Relaxed point defects in NiBe16Si16As32 (P2)

Each is one defect in a periodic cell, named by the atoms that it adds and removes. Nearby atoms may have rearranged, and its site needn't be the most stable one. Unless it was free, the lattice is the bulk crystal's, which may come from another functional.

One interstitial H atom (As32Be16HNiSi16, charge +1), loosely relaxed in r2SCAN:
66
Lattice="0.0053 0 10.6478 10.6694 0 0.0145 0 10.7029 0" pbc="T T T"
As 5.341 2.568 0.009
As 0.074 2.687 0.028
As 5.325 7.886 0.02
As 7.715 10.499 0.308
Ni 9.953 0.457 0.39
Be 1.395 1.333 1.317
Si 4.015 3.988 1.337
Be 1.375 6.659 1.32
Be 6.69 6.662 1.337
Si 4.011 9.34 1.33
Be 6.628 1.405 1.4
Si 9.333 4.039 1.363
Si 9.356 9.188 1.426
As 2.596 2.654 2.674
As 7.95 2.664 2.689
As 0.11 5.346 2.665
As 5.436 5.331 2.665
As 2.608 7.986 2.658
As 0.092 10.691 2.664
As 5.423 10.683 2.679
As 7.911 7.93 2.751
Si 4.019 1.326 4.004
Si 9.344 1.321 4.029
Be 1.366 4.013 3.98
Be 6.701 4.011 3.992
Si 4.022 6.663 4.008
Be 1.391 9.332 3.959
Be 6.698 9.357 4.002
Si 9.363 6.638 4.052
As 5.371 2.747 5.319
As 0.025 2.762 5.305
As 2.687 5.24 5.335
As 0.038 8.101 5.31
As 5.374 8.088 5.323
As 2.7 10.582 5.297
As 8.018 10.589 5.348
As 8.026 5.215 5.353
Si 1.401 1.339 6.587
Be 4.056 4.017 6.642
Be 4.034 9.347 6.633
Be 9.381 9.365 6.642
Si 6.682 1.306 6.661
Be 9.37 3.996 6.661
Si 1.365 6.68 6.655
Si 6.7 6.655 6.659
As 0.011 10.697 7.915
As 2.809 2.657 7.952
As 8.092 2.673 7.981
As 5.278 5.333 8.006
As 10.613 5.322 7.986
As 2.788 8.018 7.98
As 8.134 8.012 7.969
As 5.257 10.67 7.985
Be 9.6 1.564 9.129
Be 4.039 1.326 9.303
Si 1.419 4.025 9.271
Si 6.69 3.997 9.342
Be 4.022 6.674 9.309
Be 9.373 6.662 9.299
Si 1.349 9.334 9.325
Si 6.636 9.27 9.274
H 9.053 0.26 9.809
As 2.702 0.066 10.628
As 2.714 5.427 10.646
As 8.029 5.439 10.643
As 0.024 7.865 10.642

One interstitial H atom (As32Be16HNiSi16, charge -1), loosely relaxed in r2SCAN:
66
Lattice="0.0053 0 10.6478 10.6694 0 0.0145 0 10.7029 0" pbc="T T T"
As 5.331 2.573 0.006
As 10.634 2.59 0.022
As 7.97 0.01 0.079
Ni 10.234 0.185 0.582
Be 6.687 1.34 1.299
Be 1.38 1.382 1.334
Si 4.024 4.008 1.329
Be 1.371 6.66 1.273
Be 6.672 6.714 1.3
Si 4.014 9.355 1.325
Si 9.317 4.015 1.352
Si 9.708 9.011 1.645
H 10.631 8.199 2.541
As 5.419 0.023 2.649
As 0.08 5.365 2.635
As 5.445 5.364 2.644
As 2.589 2.704 2.665
As 7.891 2.677 2.669
As 2.582 8.02 2.65
As 7.851 8.036 2.669
As 0.179 0.15 2.816
Si 3.995 1.342 3.993
Si 9.326 1.404 4.035
Be 1.331 4.043 3.975
Be 6.685 4.038 3.988
Si 4.011 6.693 3.977
Si 9.306 6.706 3.987
Be 1.384 9.384 4.007
Be 6.671 9.405 3.98
As 0.01 2.802 5.344
As 5.346 2.768 5.311
As 2.668 5.276 5.316
As 8.012 5.259 5.342
As 0.005 8.124 5.309
As 5.349 8.117 5.305
As 7.999 10.638 5.335
As 2.694 10.62 5.356
Be 4.012 4.025 6.633
Si 1.329 6.696 6.647
Si 6.666 6.683 6.649
Be 4.034 9.373 6.647
Be 9.347 9.377 6.645
Si 1.325 1.331 6.66
Si 6.657 1.339 6.673
Be 9.342 4.021 6.663
As 2.766 2.671 7.969
As 8.093 2.681 7.987
As 5.241 5.348 7.986
As 10.593 5.321 7.979
As 2.761 8.042 7.961
As 8.085 8.032 7.962
As 5.243 10.686 7.993
As 10.564 10.701 8.009
Be 9.326 6.655 9.239
Be 4.012 1.335 9.302
Be 9.266 1.307 9.346
Si 1.341 3.99 9.307
Si 6.66 4.004 9.316
Be 4.007 6.71 9.291
Si 1.305 9.342 9.319
Si 6.704 9.386 9.325
As 0.037 7.785 10.518
As 2.669 0.068 10.64
As 2.706 5.408 10.624
As 8.006 5.436 10.63
As 5.336 7.94 10.623

One interstitial H atom (As32Be16HNiSi16, atomic moments summing to 0.7 μB), loosely relaxed in r2SCAN:
66
Lattice="0.0053 0 10.6478 10.6694 0 0.0145 0 10.7029 0" pbc="T T T"
As 5.316 2.57 0.006
Ni 9.927 0.645 0.736
Be 1.378 1.324 1.311
Be 6.638 1.337 1.325
Si 3.989 3.993 1.328
Si 9.317 4.057 1.331
Be 1.344 6.656 1.306
Be 6.664 6.689 1.316
Si 4.031 9.344 1.314
Si 9.319 9.271 1.322
As 7.951 2.635 2.649
As 5.429 5.332 2.64
As 2.602 7.988 2.631
As 2.565 2.664 2.671
As 0.07 5.358 2.655
As 7.889 7.997 2.683
As 5.418 10.701 2.662
As 0.118 10.661 2.764
Si 3.991 1.321 3.996
Si 9.343 1.316 4.043
Be 1.334 4.025 3.975
Be 6.682 3.991 3.96
Si 4.006 6.657 3.983
Si 9.329 6.682 4.009
Be 1.407 9.305 3.986
Be 6.667 9.366 3.98
As 5.346 2.748 5.306
As 10.669 2.777 5.325
As 2.661 5.248 5.323
As 8.001 5.223 5.311
As 0.019 8.099 5.3
As 5.34 8.092 5.303
As 2.675 10.588 5.319
As 7.98 10.597 5.332
Si 1.321 1.313 6.611
Be 4.017 4.006 6.63
Si 6.665 6.648 6.628
Be 4.001 9.339 6.634
Be 9.346 9.351 6.606
Si 6.654 1.312 6.656
Be 9.337 4.001 6.653
Si 1.344 6.687 6.655
As 2.77 2.635 7.944
As 8.104 7.993 7.938
As 10.56 10.691 7.93
As 8.071 2.668 7.986
As 5.245 5.33 7.985
As 10.59 5.324 7.969
As 2.724 8.051 7.998
As 5.229 10.663 7.965
Si 6.64 9.288 9.25
Be 4.029 1.318 9.293
Be 9.342 1.329 9.293
Si 1.391 4.025 9.253
Si 6.658 4 9.332
Be 3.994 6.691 9.278
Be 9.353 6.658 9.284
Si 1.257 9.389 9.364
H 0.148 10.58 10.484
As 7.842 0.018 10.622
As 2.728 0.064 10.636
As 0.025 2.718 10.626
As 2.691 5.431 10.629
As 7.991 5.458 10.631
As 5.325 7.896 10.63
As 10.658 7.842 10.655
